Relaxed surfaces of SnFe5 (Cmmm)

Miller indices refer to the conventional cell with roughly a = 4.2 Å, b = 12.5 Å, c = 3.0 Å. A slab's termination, or an adsorbate's site, needn't be the most stable one. Unless it was free, the lattice is the bulk crystal's, which may come from another functional.

A (021) slab (40 Fe and 8 Sn atoms, net moment 108.8 μB), relaxed in r2SCAN+rVV10:
48
Lattice="4.092 0 0 0 13.6393 0 0 0 25.5744" pbc="T T F"
Fe 2.046 1.478 7.177
Fe 0 3.261 7.917
Fe 2.046 10.173 7.907
Sn 2.046 5.24 8.215
Sn 0 12.04 8.186
Fe 2.046 7.851 8.323
Fe 0 0.949 8.382
Fe 0 9.383 9.024
Fe 2.046 2.657 9.126
Fe 2.046 0.157 9.539
Fe 0 6.967 9.522
Fe 0 4.529 9.983
Fe 2.046 11.364 9.968
Fe 2.046 8.849 10.486
Fe 0 2.028 10.557
Fe 2.046 6.413 10.866
Fe 0 13.228 10.888
Sn 2.046 3.849 11.424
Sn 0 10.648 11.36
Fe 2.046 1.163 11.805
Fe 0 7.978 11.758
Fe 0 5.584 12.33
Fe 2.046 12.406 12.307
Fe 0 3.081 12.816
Fe 2.046 9.887 12.758
Fe 2.046 7.384 13.244
Fe 0 0.562 13.267
Fe 2.046 4.99 13.816
Fe 0 11.805 13.769
Sn 2.046 2.319 14.214
Sn 0 9.118 14.151
Fe 0 6.555 14.708
Fe 2.046 13.38 14.686
Fe 2.046 10.94 15.017
Fe 0 4.119 15.088
Fe 0 1.603 15.607
Fe 2.046 8.439 15.591
Fe 0 12.811 16.035
Fe 2.046 6 16.052
Fe 0 10.31 16.449
Fe 2.046 3.585 16.55
Fe 2.046 12.019 17.192
Fe 0 5.117 17.251
Sn 2.046 0.928 17.389
Sn 0 7.728 17.359
Fe 0 2.795 17.667
Fe 2.046 9.706 17.658
Fe 0 11.49 18.397

A (001) slab (40 Fe and 8 Sn atoms, net moment 109.3 μB), relaxed in r2SCAN+rVV10:
48
Lattice="4.092 0 0 0 12.0483 0 0 0 27.0659" pbc="T T F"
Fe 2.046 0.89 6.935
Fe 0 2.209 7.383
Fe 2.046 3.648 7.36
Sn 2.046 6.099 8.43
Sn 0 11.776 8.362
Fe 0 4.079 8.897
Fe 2.046 1.982 9
Fe 0 8.011 9.009
Fe 2.046 9.917 8.975
Fe 0 2.064 10.348
Fe 2.046 11.955 10.281
Fe 2.046 3.965 10.365
Fe 0 6.037 10.354
Fe 2.046 8.061 10.392
Fe 0 9.912 10.37
Fe 2.046 1.963 11.913
Fe 0 4.021 11.948
Fe 2.046 10.012 11.948
Sn 0 12.021 11.896
Sn 2.046 6.004 11.962
Fe 0 7.99 11.99
Fe 0 2.11 13.494
Fe 2.046 3.864 13.532
Fe 0 9.888 13.533
Fe 2.046 12.013 13.508
Fe 0 5.989 13.558
Fe 2.046 8.134 13.572
Fe 2.046 1.966 15.076
Fe 0 3.988 15.118
Fe 2.046 10.045 15.118
Sn 0 12.029 15.104
Sn 2.046 5.997 15.17
Fe 0 7.987 15.153
Fe 2.046 0.013 16.711
Fe 0 2.037 16.674
Fe 2.046 3.888 16.696
Fe 2.046 8.089 16.717
Fe 0 9.989 16.701
Fe 0 5.93 16.785
Fe 2.046 1.987 18.057
Fe 0 3.893 18.091
Fe 0 8.006 18.066
Fe 2.046 10.103 18.169
Sn 0 0.075 18.636
Sn 2.046 5.752 18.704
Fe 2.046 8.233 19.682
Fe 0 9.672 19.706
Fe 0 6.915 20.131
